Relaxed structures from a DFT study of S substituting for Co at the coincidence interface of Si-terminated CoSi2(111) with Ru(0001)

They can include metastable forms and reference structures, such as a clean host or a free molecule. Learned potentials proposed many of the starting structures, and made any amorphous part.

A periodic cell (Co34Ru52SSi70), relaxed in r2SCAN with the first 34 atoms held:
157
Lattice="9.3964 3.255 0 -7.5171 6.51 0 5.6379 -1.085 23.7908" pbc="T T T"
Ru 3.912 2.855 18.976
Ru 2.38 4.944 18.976
Ru 4.955 5.226 18.976
Ru 8.289 0.727 19.127
Ru 1.214 2.445 19.085
Ru 6.659 3.095 19.085
Ru 12.126 3.571 19.127
Ru 7.745 5.472 19.127
Ru 3.374 7.486 19.085
Ru 5.478 0.576 19.239
Ru -0.377 4.727 19.239
Ru 6.146 7.722 19.239
Ru 9.387 3.257 19.702
Si 7.393 1.989 21.032
Si 11.482 2.164 21.032
Si -1.889 5.427 21.043
Si 9.285 5.617 21.032
Si 3.792 1.95 21.06
Si 1.656 5.5 21.06
Si 5.798 5.575 21.06
Co 3.749 4.342 21.362
Co 9.461 1.158 21.522
Co 7.531 4.242 21.522
Co 11.167 4.371 21.522
Co 5.596 1.034 21.928
Co -0.04 4.396 21.928
Co 5.69 7.596 21.928
Si 1.897 3.27 22.482
Si 5.603 3.274 22.482
Si 9.387 3.257 22.494
Si 3.747 6.482 22.482
Si 7.528 0.05 22.628
Si 13.093 3.25 22.628
Si 7.539 6.47 22.628
Si -1.89 5.428 0.116
Si 3.769 2.186 0.161
Si 1.87 5.404 0.162
Si 5.606 5.439 0.161
Si -0.012 2.173 0.358
Si -5.647 5.429 0.359
Si -0.011 8.682 0.359
Co 3.748 4.342 0.942
Co -3.724 4.329 0.962
Co -0.024 4.387 0.962
Co -1.923 7.564 0.962
Co 1.911 1.111 1.064
Co 7.464 4.366 1.065
Co 1.869 7.549 1.065
Si 5.593 3.235 1.76
Si -1.875 3.284 1.792
Si 1.865 3.296 1.76
Si 9.385 3.257 1.791
Si -3.754 6.484 1.791
Si -0.042 6.511 1.792
Si 3.783 6.492 1.759
Si 1.877 1.085 3.339
Si -3.769 4.342 3.285
Si -0.01 4.345 3.284
Si 3.748 4.344 3.252
Si 7.504 4.354 3.339
Si -1.893 7.599 3.285
Si 1.86 7.592 3.339
Co 1.882 3.262 4.041
Co 5.614 3.268 4.042
Co 3.744 6.498 4.041
Co -1.894 3.275 4.082
Co 9.384 3.258 4.065
Co -3.754 6.508 4.082
Co -0.024 6.501 4.082
Si -0.007 2.183 4.789
Si 3.755 2.172 4.83
Si 7.492 2.171 4.79
Si 1.864 5.42 4.828
Si 5.621 5.434 4.829
Si 3.753 8.672 4.789
Si -1.891 5.427 4.873
Si 1.885 3.254 6.316
Si 5.623 3.277 6.317
Si 9.386 3.258 6.332
Si 3.733 6.502 6.315
Si -1.916 3.283 6.361
Si -3.736 6.525 6.361
Si -0.02 6.481 6.36
Co -0.012 2.218 7.068
Co 7.466 2.151 7.068
Co 3.788 8.661 7.068
Co 3.782 2.197 7.159
Co -1.891 5.429 7.211
Co 1.868 5.388 7.153
Co 5.587 5.447 7.158
Si 1.855 1.087 7.781
Si 7.512 4.334 7.78
Si 1.872 7.608 7.78
Si 3.744 4.344 7.852
Si 5.625 1.067 7.972
Si -0.029 4.353 7.97
Si 5.644 7.608 7.972
Si 7.52 2.133 9.275
Si -0.051 2.182 9.274
Si 3.775 8.714 9.274
Si 3.746 2.043 9.385
Si 1.758 5.492 9.379
Si 5.741 5.495 9.383
Si -1.89 5.428 9.483
Co 1.818 1.084 10.023
Co 7.533 4.302 10.023
Co 1.891 7.64 10.022
Co 5.536 1.038 10.434
Co -0.006 4.446 10.433
Co 5.717 7.543 10.435
Si 9.385 3.256 10.921
Si 3.524 0 10.958
Si 7.62 6.321 10.958
Si 0.1 6.704 10.958
Si 1.359 2.856 11.161
Si 6.227 3.018 11.16
S 3.755 4.336 11.249
Si 3.656 7.149 11.157
Ru -1.891 5.432 12.232
Ru 1.341 0.938 12.761
Ru 7.897 3.96 12.761
Ru 2.005 8.126 12.76
Ru 4.122 1.165 12.927
Ru 6.746 1.376 12.9
Ru -0.321 3.232 12.901
Ru 0.81 5.605 12.928
Ru 6.312 6.255 12.928
Ru 4.818 8.418 12.9
Ru 2.533 3.442 13.024
Ru 5.136 3.741 13.026
Ru 3.575 5.845 13.024
Ru 2.737 0.258 14.943
Ru 9.386 3.256 14.892
Ru 7.791 5.506 14.943
Ru 0.719 7.259 14.943
Ru 5.494 0.443 14.991
Ru 1.112 2.438 14.967
Ru 3.929 2.686 15.04
Ru 6.716 3.007 14.968
Ru -0.497 4.779 14.994
Ru 2.228 5.012 15.042
Ru 5.091 5.324 15.041
Ru 3.421 7.577 14.966
Ru 6.252 7.804 14.991
Ru 2.416 3.374 16.972
Ru 5.253 3.674 16.971
Ru 3.575 5.982 16.972
Ru 4.071 1.121 17.074
Ru 6.792 1.419 17.088
Ru 9.508 1.728 17.065
Ru -0.305 3.168 17.088
Ru 7.999 3.916 17.064
Ru 10.648 4.126 17.067
Ru -1.89 5.427 17.142
Ru 0.797 5.675 17.073
Ru 6.376 6.233 17.072
Ru 4.757 8.441 17.088

A periodic cell (Co34Ru52SSi70), relaxed in r2SCAN with the first 34 atoms held:
157
Lattice="9.3964 3.255 0 -7.5171 6.51 0 5.6379 -1.085 23.7908" pbc="T T T"
Ru 3.912 2.855 18.976
Ru 2.38 4.944 18.976
Ru 4.955 5.226 18.976
Ru 8.289 0.727 19.127
Ru 1.214 2.445 19.085
Ru 6.659 3.095 19.085
Ru 12.126 3.571 19.127
Ru 7.745 5.472 19.127
Ru 3.374 7.486 19.085
Ru 5.478 0.576 19.239
Ru -0.377 4.727 19.239
Ru 6.146 7.722 19.239
Ru 9.387 3.257 19.702
Si 7.393 1.989 21.032
Si 11.482 2.164 21.032
Si -1.889 5.427 21.043
Si 9.285 5.617 21.032
Si 3.792 1.95 21.06
Si 1.656 5.5 21.06
Si 5.798 5.575 21.06
Co 3.749 4.342 21.362
Co 9.461 1.158 21.522
Co 7.531 4.242 21.522
Co 11.167 4.371 21.522
Co 5.596 1.034 21.928
Co -0.04 4.396 21.928
Co 5.69 7.596 21.928
Si 1.897 3.27 22.482
Si 5.603 3.274 22.482
Si 9.387 3.257 22.494
Si 3.747 6.482 22.482
Si 7.528 0.05 22.628
Si 13.093 3.25 22.628
Si 7.539 6.47 22.628
Si -1.903 5.426 0.119
Si 3.757 2.183 0.168
Si 1.857 5.401 0.169
Si 5.594 5.435 0.17
Si -0.028 2.173 0.365
Si -5.663 5.43 0.363
Si -0.024 8.675 0.364
Co -3.742 4.326 0.966
Co 3.731 4.337 0.959
Co -0.042 4.388 0.97
Co -1.937 7.56 0.968
Co 1.892 1.114 1.072
Co 7.449 4.359 1.073
Co 1.856 7.545 1.073
Si 5.576 3.228 1.776
Si -1.895 3.279 1.801
Si 1.841 3.296 1.778
Si 9.367 3.252 1.806
Si -3.775 6.481 1.795
Si -0.057 6.511 1.809
Si 3.764 6.489 1.779
Si 1.837 1.081 3.35
Si -3.799 4.336 3.293
Si -0.052 4.344 3.3
Si 3.709 4.329 3.282
Si -1.927 7.595 3.295
Si 7.469 4.339 3.356
Si 1.839 7.58 3.355
Co 9.351 3.248 4.085
Co -1.938 3.258 4.095
Co 1.828 3.258 4.07
Co 5.579 3.255 4.069
Co -3.796 6.504 4.082
Co -0.055 6.505 4.1
Co 3.726 6.483 4.072
Si -0.05 2.173 4.826
Si 3.701 2.165 4.848
Si 7.457 2.161 4.833
Si 3.722 8.659 4.809
Si -1.93 5.425 4.86
Si 1.83 5.418 4.858
Si 5.582 5.415 4.885
Si 9.352 3.228 6.345
Si 5.531 3.254 6.344
Si 1.813 3.248 6.357
Si -1.979 3.284 6.364
Si -3.799 6.516 6.363
Si -0.061 6.49 6.384
Si 3.707 6.472 6.362
Co -0.111 2.188 7.137
Co 7.406 2.171 7.144
Co 3.73 8.648 7.095
Co 3.701 2.189 7.178
Co -1.949 5.409 7.184
Co 1.832 5.395 7.178
Co 5.56 5.403 7.27
Si 7.451 4.322 7.67
Si 1.81 1.063 7.799
Si 1.829 7.585 7.818
Si 5.521 1.048 7.941
Si -0.057 4.384 7.944
Si 3.662 4.318 8.007
Si 5.586 7.599 7.964
Si 7.404 1.963 9.329
Si 0.031 2.278 9.316
Si 3.733 8.674 9.326
Si 3.649 2.163 9.444
Si -1.949 5.391 9.443
Si 1.841 5.413 9.475
Si 5.381 5.507 9.483
Co 1.724 1.073 10.037
Co 1.798 7.658 10.057
Co 5.542 0.983 10.35
S 7.446 4.193 10.305
Co -0.067 4.333 10.357
Co 5.642 7.554 10.419
Co 3.716 4.379 10.57
Si 0.041 6.588 10.949
Si 3.472 0.018 10.965
Si 5.468 3.008 10.998
Si 1.706 3.094 10.956
Si 7.535 6.498 11.031
Si 3.587 6.772 10.973
Si 9.536 3.145 11.072
Ru -1.883 5.441 12.26
Ru 7.865 3.962 12.716
Ru 1.415 0.995 12.759
Ru 2.043 8.052 12.798
Ru 4.148 1.205 12.898
Ru 6.752 1.437 12.854
Ru -0.238 3.203 12.86
Ru 0.846 5.603 12.927
Ru 4.773 8.371 12.876
Ru 2.562 3.467 13.024
Ru 3.603 5.834 13.043
Ru 6.287 6.239 12.956
Ru 5.167 3.772 13.062
Ru 2.761 0.251 14.92
Ru 1.125 2.456 14.944
Ru 6.738 3.01 14.941
Ru 9.405 3.264 14.882
Ru 7.82 5.507 14.92
Ru 0.702 7.264 14.93
Ru 5.527 0.453 14.952
Ru 3.934 2.704 15.03
Ru -0.495 4.759 14.952
Ru 2.256 5.017 15.039
Ru 3.442 7.569 14.959
Ru 6.244 7.832 14.976
Ru 5.088 5.324 15.071
Ru 2.42 3.376 16.968
Ru 5.265 3.664 16.974
Ru 10.668 4.136 17.046
Ru 3.575 5.99 16.981
Ru 4.081 1.117 17.056
Ru 6.796 1.423 17.085
Ru 9.51 1.725 17.052
Ru -0.297 3.167 17.085
Ru 8.003 3.923 17.05
Ru -1.88 5.433 17.13
Ru 0.797 5.671 17.057
Ru 6.391 6.245 17.065
Ru 4.76 8.446 17.086

A periodic cell (Co34Ru52SSi70), relaxed in r2SCAN with the first 34 atoms held:
157
Lattice="9.3964 3.255 0 -7.5171 6.51 0 5.6379 -1.085 23.7908" pbc="T T T"
Ru 3.912 2.855 18.976
Ru 2.38 4.944 18.976
Ru 4.955 5.226 18.976
Ru 8.289 0.727 19.127
Ru 1.214 2.445 19.085
Ru 6.659 3.095 19.085
Ru 12.126 3.571 19.127
Ru 7.745 5.472 19.127
Ru 3.374 7.486 19.085
Ru 5.478 0.576 19.239
Ru -0.377 4.727 19.239
Ru 6.146 7.722 19.239
Ru 9.387 3.257 19.702
Si 7.393 1.989 21.032
Si 11.482 2.164 21.032
Si -1.889 5.427 21.043
Si 9.285 5.617 21.032
Si 3.792 1.95 21.06
Si 1.656 5.5 21.06
Si 5.798 5.575 21.06
Co 3.749 4.342 21.362
Co 9.461 1.158 21.522
Co 7.531 4.242 21.522
Co 11.167 4.371 21.522
Co 5.596 1.034 21.928
Co -0.04 4.396 21.928
Co 5.69 7.596 21.928
Si 1.897 3.27 22.482
Si 5.603 3.274 22.482
Si 9.387 3.257 22.494
Si 3.747 6.482 22.482
Si 7.528 0.05 22.628
Si 13.093 3.25 22.628
Si 7.539 6.47 22.628
Si -1.923 5.43 0.118
Si 3.737 2.186 0.166
Si 1.834 5.404 0.166
Si 5.573 5.439 0.164
Si -0.058 2.176 0.36
Si -5.696 5.436 0.365
Si -0.053 8.682 0.358
Co -3.772 4.333 0.956
Co 3.707 4.339 0.951
Co -0.068 4.391 0.967
Co -1.963 7.566 0.966
Co 1.863 1.116 1.067
Co 7.419 4.366 1.069
Co 1.822 7.549 1.069
Si 5.547 3.235 1.774
Si -1.931 3.285 1.793
Si 1.81 3.297 1.768
Si 9.331 3.258 1.797
Si -3.804 6.486 1.785
Si -0.093 6.515 1.808
Si 3.734 6.492 1.756
Si 1.771 1.095 3.342
Si -3.865 4.346 3.282
Si 3.651 4.341 3.268
Si -0.111 4.35 3.292
Si 7.396 4.357 3.344
Si -1.989 7.605 3.291
Si 1.75 7.592 3.348
Co 3.639 6.495 4.039
Co -2.003 3.276 4.084
Co 1.772 3.27 4.056
Co 5.511 3.267 4.067
Co 9.271 3.263 4.071
Co -3.862 6.518 4.07
Co -0.136 6.504 4.104
Si -0.117 2.184 4.802
Si 3.639 2.183 4.845
Si 7.384 2.172 4.818
Si 1.746 5.423 4.848
Si 5.506 5.43 4.849
Si 3.639 8.677 4.764
Si -2.008 5.433 4.878
Si -2.053 3.259 6.349
Si 1.737 3.261 6.34
Si 9.206 3.272 6.343
Si 3.562 6.483 6.315
Si -3.888 6.562 6.341
Si 5.468 3.289 6.351
Si -0.172 6.48 6.389
Co 3.61 8.678 7.03
Co -0.188 2.225 7.093
Co 7.299 2.157 7.107
Co 3.627 2.202 7.181
Co -2.068 5.41 7.236
Co 1.724 5.392 7.183
Co 5.429 5.454 7.206
Si 5.435 7.614 7.666
Si 1.703 1.111 7.763
Si 7.354 4.333 7.841
Si 1.697 7.601 7.779
Si 5.45 1.081 7.988
Si 3.566 4.337 7.997
Si -0.158 4.352 7.974
Si 3.481 8.783 9.224
Si -0.214 2.193 9.327
Si 7.309 2.142 9.362
Si 5.416 5.259 9.43
Si 3.589 2.214 9.456
Si 1.711 5.397 9.459
Si -1.946 5.466 9.459
Co 1.638 1.102 9.987
Co 1.712 7.677 10.01
Co 7.306 4.316 10.117
Co 5.379 0.946 10.443
Co -0.207 4.412 10.42
S 5.302 7.665 10.367
Co 3.625 4.371 10.574
Si 5.61 3.087 10.91
Si 9.258 3.268 10.927
Si 1.561 3.101 10.953
Si -0.043 6.658 10.952
Si 3.301 6.661 10.996
Si 3.281 0.242 11.086
Si 7.646 6.225 11.119
Ru 1.375 0.949 12.704
Ru 2.029 8.105 12.734
Ru 4.857 8.284 12.748
Ru 7.926 3.964 12.804
Ru -1.805 5.425 12.797
Ru 6.757 1.434 12.883
Ru -0.192 3.208 12.915
Ru 0.878 5.594 12.895
Ru 4.186 1.231 12.963
Ru 2.574 3.456 12.992
Ru 5.17 3.728 13.033
Ru 3.667 5.815 13.044
Ru 6.37 6.181 13.023
Ru 2.77 0.217 14.91
Ru 1.175 2.433 14.94
Ru 9.433 3.25 14.872
Ru 0.748 7.26 14.911
Ru 3.479 7.583 14.916
Ru 5.547 0.46 14.981
Ru 3.944 2.722 15.033
Ru 6.742 3.004 14.961
Ru -0.447 4.77 14.966
Ru 2.274 4.999 15.02
Ru 7.844 5.498 14.975
Ru 6.258 7.815 14.967
Ru 5.112 5.289 15.085
Ru 9.526 1.714 17.046
Ru 2.429 3.376 16.973
Ru 5.277 3.655 16.985
Ru 10.685 4.13 17.042
Ru 3.584 5.993 16.967
Ru 4.082 1.12 17.051
Ru 6.819 1.426 17.083
Ru -0.268 3.164 17.079
Ru 8.031 3.903 17.071
Ru 0.821 5.677 17.055
Ru 6.392 6.246 17.073
Ru 4.771 8.434 17.081
Ru -1.877 5.425 17.151

A periodic cell (Co34Ru52SSi70), relaxed in r2SCAN with the first 34 atoms held:
157
Lattice="9.3964 3.255 0 -7.5171 6.51 0 5.6379 -1.085 23.7908" pbc="T T T"
Ru 3.912 2.855 18.976
Ru 2.38 4.944 18.976
Ru 4.955 5.226 18.976
Ru 8.289 0.727 19.127
Ru 1.214 2.445 19.085
Ru 6.659 3.095 19.085
Ru 12.126 3.571 19.127
Ru 7.745 5.472 19.127
Ru 3.374 7.486 19.085
Ru 5.478 0.576 19.239
Ru -0.377 4.727 19.239
Ru 6.146 7.722 19.239
Ru 9.387 3.257 19.702
Si 7.393 1.989 21.032
Si 11.482 2.164 21.032
Si -1.889 5.427 21.043
Si 9.285 5.617 21.032
Si 3.792 1.95 21.06
Si 1.656 5.5 21.06
Si 5.798 5.575 21.06
Co 3.749 4.342 21.362
Co 9.461 1.158 21.522
Co 7.531 4.242 21.522
Co 11.167 4.371 21.522
Co 5.596 1.034 21.928
Co -0.04 4.396 21.928
Co 5.69 7.596 21.928
Si 1.897 3.27 22.482
Si 5.603 3.274 22.482
Si 9.387 3.257 22.494
Si 3.747 6.482 22.482
Si 7.528 0.05 22.628
Si 13.093 3.25 22.628
Si 7.539 6.47 22.628
Si -1.889 5.428 0.114
Si 3.769 2.185 0.162
Si 1.87 5.405 0.163
Si 5.608 5.439 0.163
Si -0.012 2.173 0.358
Si -5.647 5.43 0.359
Si -0.008 8.681 0.358
Co 3.748 4.342 0.948
Co -3.723 4.329 0.958
Co -0.023 4.388 0.959
Co -1.923 7.564 0.959
Co 1.91 1.112 1.066
Co 7.466 4.364 1.066
Co 1.871 7.55 1.066
Si 5.595 3.232 1.755
Si -1.874 3.283 1.789
Si 1.863 3.296 1.756
Si 9.385 3.256 1.797
Si -3.754 6.482 1.787
Si -0.042 6.512 1.789
Si 3.785 6.494 1.756
Si 1.879 1.081 3.341
Si -3.765 4.338 3.281
Si -0.007 4.349 3.281
Si 3.75 4.342 3.266
Si 7.51 4.355 3.34
Si -1.894 7.597 3.281
Si 1.859 7.594 3.341
Co 1.879 3.26 4.038
Co 5.622 3.263 4.038
Co 3.746 6.502 4.038
Co -1.884 3.278 4.074
Co 9.387 3.257 4.075
Co -3.753 6.497 4.073
Co -0.03 6.507 4.075
Si -0.008 2.181 4.799
Si 3.756 2.164 4.812
Si 7.498 2.168 4.799
Si 1.86 5.423 4.814
Si 5.631 5.435 4.812
Si 3.755 8.674 4.799
Si -1.889 5.426 4.877
Si 1.88 3.241 6.315
Si 5.64 3.274 6.315
Si 9.39 3.258 6.345
Si 3.731 6.513 6.315
Si -1.898 3.285 6.357
Si -3.738 6.51 6.356
Si -0.025 6.49 6.357
Co -0.003 2.215 7.088
Co 3.788 2.174 7.128
Co 7.469 2.155 7.087
Co 1.852 5.394 7.129
Co 5.609 5.46 7.128
Co 3.786 8.656 7.088
Co -1.888 5.428 7.221
Si 3.75 4.342 7.698
Si 1.866 1.088 7.795
Si 7.509 4.338 7.793
Si 1.874 7.6 7.794
Si 5.628 1.075 7.976
Si -0.02 4.349 7.977
Si 5.64 7.603 7.977
Si 7.507 2.133 9.311
Si -0.041 2.193 9.311
Si 3.785 8.7 9.311
Si 3.752 2.058 9.377
Si 1.771 5.482 9.377
Si 5.727 5.486 9.377
Si -1.888 5.428 9.491
Co 1.833 1.093 10.04
S 3.75 4.342 10.05
Co 7.521 4.307 10.038
Co 1.895 7.626 10.039
Co 5.528 1.042 10.442
Co 0.001 4.454 10.443
Co 5.72 7.532 10.441
Si 9.386 3.257 10.922
Si 3.528 -0.013 10.969
Si 7.63 6.327 10.97
Si 0.09 6.71 10.97
Si 1.448 2.917 11.156
Si 6.13 3.065 11.152
Si 3.665 7.043 11.153
Ru -1.89 5.431 12.232
Ru 1.335 0.947 12.765
Ru 7.893 3.952 12.764
Ru 2.015 8.128 12.765
Ru 4.115 1.214 12.909
Ru 6.741 1.399 12.897
Ru -0.299 3.224 12.898
Ru 0.855 5.587 12.911
Ru 6.276 6.226 12.913
Ru 4.801 8.404 12.897
Ru 2.533 3.443 13.07
Ru 5.136 3.741 13.069
Ru 3.576 5.847 13.07
Ru 2.74 0.252 14.935
Ru 9.387 3.257 14.89
Ru 7.795 5.511 14.936
Ru 0.713 7.26 14.935
Ru 5.492 0.443 14.969
Ru 1.121 2.449 14.962
Ru 6.701 3.01 14.961
Ru -0.496 4.782 14.974
Ru 3.426 7.565 14.96
Ru 6.253 7.802 14.971
Ru 3.931 2.695 15.055
Ru 2.235 5.007 15.057
Ru 5.082 5.319 15.056
Ru 2.416 3.37 16.98
Ru 5.257 3.675 16.98
Ru 3.573 5.985 16.981
Ru 4.074 1.115 17.069
Ru 6.791 1.418 17.083
Ru 9.506 1.726 17.053
Ru -0.306 3.169 17.084
Ru 7.998 3.918 17.051
Ru 10.652 4.127 17.054
Ru -1.889 5.428 17.135
Ru 0.791 5.676 17.068
Ru 6.38 6.239 17.068
Ru 4.759 8.441 17.084

A slab (Co34Ru52SSi70), relaxed in r2SCAN with the first 34 atoms held:
157
Lattice="9.3964 3.255 0 -7.5171 6.51 0 0 0 34.78" pbc="T T F"
Ru 3.912 2.855 12.574
Ru 2.38 4.944 12.574
Ru 4.955 5.226 12.574
Ru -1.651 2.217 12.725
Ru 1.214 2.445 12.683
Ru 6.659 3.095 12.683
Ru -4.788 6.826 12.725
Ru 0.772 7.237 12.725
Ru 3.374 7.486 12.683
Ru -3.25 4.467 12.837
Ru -0.377 4.727 12.837
Ru -2.039 7.086 12.837
Ru 9.387 3.257 13.3
Si -0.111 2.362 14.631
Si -5.432 5.419 14.631
Si -1.889 5.427 14.641
Si -0.124 8.499 14.631
Si 3.792 1.951 14.658
Si 1.656 5.5 14.658
Si 5.798 5.575 14.658
Co 3.749 4.342 14.96
Co 1.771 1.116 15.12
Co 7.531 4.242 15.12
Co 1.944 7.668 15.12
Co -3.706 4.341 15.526
Co -0.04 4.396 15.526
Co -1.921 7.544 15.526
Si 1.897 3.27 16.08
Si 5.603 3.274 16.08
Si 9.387 3.257 16.092
Si 3.747 6.482 16.08
Si -1.857 3.215 16.226
Si -3.821 6.505 16.226
Si 0.011 6.56 16.226
Ru 1.298 0.908 6.505
Ru -3.038 2.942 6.517
Ru -0.306 3.17 6.52
Ru 2.449 3.412 6.504
Ru 5.206 3.676 6.503
Ru 7.95 3.931 6.504
Ru -4.63 5.182 6.52
Ru -1.886 5.424 6.523
Ru 0.841 5.671 6.517
Ru 3.6 5.932 6.504
Ru -3.463 7.665 6.517
Ru -0.722 7.922 6.518
Ru 2.006 8.181 6.504
Ru -1.592 2.255 8.539
Ru 1.123 2.482 8.517
Ru 3.912 2.736 8.513
Ru 6.674 2.993 8.517
Ru 9.388 3.256 8.533
Ru 2.28 5.003 8.514
Ru 5.059 5.282 8.514
Ru -4.779 6.754 8.539
Ru 0.709 7.266 8.539
Ru 3.455 7.546 8.518
Ru -3.184 4.534 8.562
Ru -0.466 4.75 8.562
Ru -2.012 6.995 8.561
Ru 2.43 3.394 10.542
Ru 5.231 3.674 10.542
Ru 3.588 5.96 10.542
Ru -3.04 2.961 10.634
Ru 0.824 5.664 10.634
Ru -3.448 7.659 10.634
Ru 1.266 0.893 10.66
Ru -0.296 3.167 10.681
Ru 7.978 3.916 10.661
Ru -4.642 5.178 10.681
Ru -1.888 5.428 10.723
Ru -0.728 7.937 10.682
Ru 2.003 8.217 10.66
Si 3.748 4.342 17.512
Si 1.85 1.098 17.562
Si 7.508 4.32 17.563
Si 1.889 7.609 17.563
Si -3.767 4.339 17.753
Si -0.009 4.346 17.753
Si -1.893 7.597 17.753
Co 1.917 3.243 18.366
Co 5.614 3.305 18.367
Co 9.386 3.257 18.356
Co 3.713 6.476 18.367
Co -1.886 3.211 18.473
Co -3.81 6.532 18.473
Co 0.029 6.538 18.474
Si 0.028 2.157 19.173
Si 3.767 2.193 19.207
Si -5.678 5.4 19.174
Si -1.889 5.426 19.218
Si 1.88 5.397 19.206
Si 5.599 5.431 19.206
Si -0.018 8.72 19.174
Si 1.878 3.253 20.704
Si 5.626 3.265 20.705
Si 9.387 3.255 20.689
Si 3.743 6.504 20.705
Si -1.891 3.257 20.76
Si -3.766 6.512 20.76
Si -0.009 6.508 20.76
Co -0.003 2.166 21.463
Co 3.754 2.177 21.502
Co -5.655 5.419 21.464
Co -1.889 5.425 21.51
Co 1.873 5.416 21.5
Co 5.62 5.426 21.501
Co -0.011 8.688 21.464
Si 1.868 1.08 22.242
Si 7.51 4.34 22.242
Si 1.867 7.595 22.242
Si -3.779 4.339 22.256
Si -0.005 4.329 22.255
Si 3.749 4.339 22.265
Si -1.885 7.603 22.258
Si -0.003 2.173 23.764
Si 3.742 2.169 23.805
Si -5.648 5.416 23.764
Si -1.89 5.424 23.806
Si 1.872 5.428 23.804
Si 5.631 5.417 23.805
Si -0.018 8.683 23.764
Co 1.859 1.07 24.541
Co 7.524 4.334 24.543
Co 1.864 7.607 24.541
Co -3.773 4.337 24.562
Co -0.008 4.334 24.562
Co 3.749 4.338 24.568
Co -1.888 7.597 24.564
Si -1.892 3.257 25.333
Si 1.876 3.253 25.334
Si 5.623 3.257 25.337
Si -3.763 6.506 25.333
Si -0.013 6.502 25.333
Si 3.748 6.5 25.335
Si 1.87 9.76 25.376
Si 1.871 1.081 26.796
Si 7.505 4.341 26.797
Si 1.865 7.593 26.797
Si -3.721 4.306 26.864
Si 3.748 4.337 26.883
Si -0.008 4.395 26.865
Si -1.942 7.566 26.866
Co -1.83 3.192 27.633
Co 1.842 3.191 27.643
Co 5.694 3.26 27.644
Co -3.852 6.485 27.634
Co 0.012 6.589 27.633
Co 3.709 6.56 27.642
Si 0.001 2.074 28.319
Si 3.79 2.185 28.282
Si -1.891 5.423 28.279
Si 1.863 5.378 28.281
Si -5.733 5.456 28.322
Si 5.591 5.451 28.28
Si 0.06 8.731 28.325
S 9.386 3.252 29.423
